Relaxed surfaces of Mn2CrSbO6 (R3)

Miller indices refer to the conventional cell with roughly a = 5.2 Å, c = 14.2 Å. A slab's termination, or an adsorbate's site, needn't be the most stable one. Unless it was free, the lattice is the bulk crystal's, which may come from another functional.

A (0001) slab (4 Cr, 8 Mn, 24 O and 4 Sb atoms), relaxed in r2SCAN+U with the first 20 atoms held:
40
Lattice="5.2152 0 0 -2.6076 4.5165 0 0 0 32.6681" pbc="T T F"
Mn 2.608 1.506 11.959
O 0.689 1.583 12.81
O -1.582 3.128 12.81
O 0.892 4.322 12.81
Sb 0 0 13.784
Cr 0 3.011 14.06
O -0.692 1.419 15.035
O 1.725 3.207 15.035
O -1.032 4.406 15.035
Mn 2.608 1.506 15.891
Mn 0 0 16.778
O 3.297 0.077 17.629
O 1.026 1.623 17.629
O 3.5 2.817 17.629
Sb 0 3.011 18.603
Cr 2.608 1.506 18.879
O -0.883 1.702 19.854
O 1.575 2.901 19.854
O -0.692 4.43 19.854
Mn 0 0 20.709
Mn 0 3.011 7.568
O 3.601 0.151 7.966
O 0.938 1.322 7.966
O 3.284 3.043 7.966
Sb 2.608 1.506 8.986
Cr 0 0 9.136
O 1.715 0.172 10.188
O 4.209 1.399 10.188
O 1.899 2.946 10.188
Mn 0 3.011 11.101
Mn 0 3.011 21.601
O 3.605 0.122 22.459
O 0.91 1.334 22.459
O 3.307 3.061 22.459
Sb 2.608 1.506 23.514
Cr 0 0 23.651
O 1.673 0.173 24.658
O 4.229 1.363 24.658
O 1.921 2.981 24.658
Mn 0 3.011 25.089
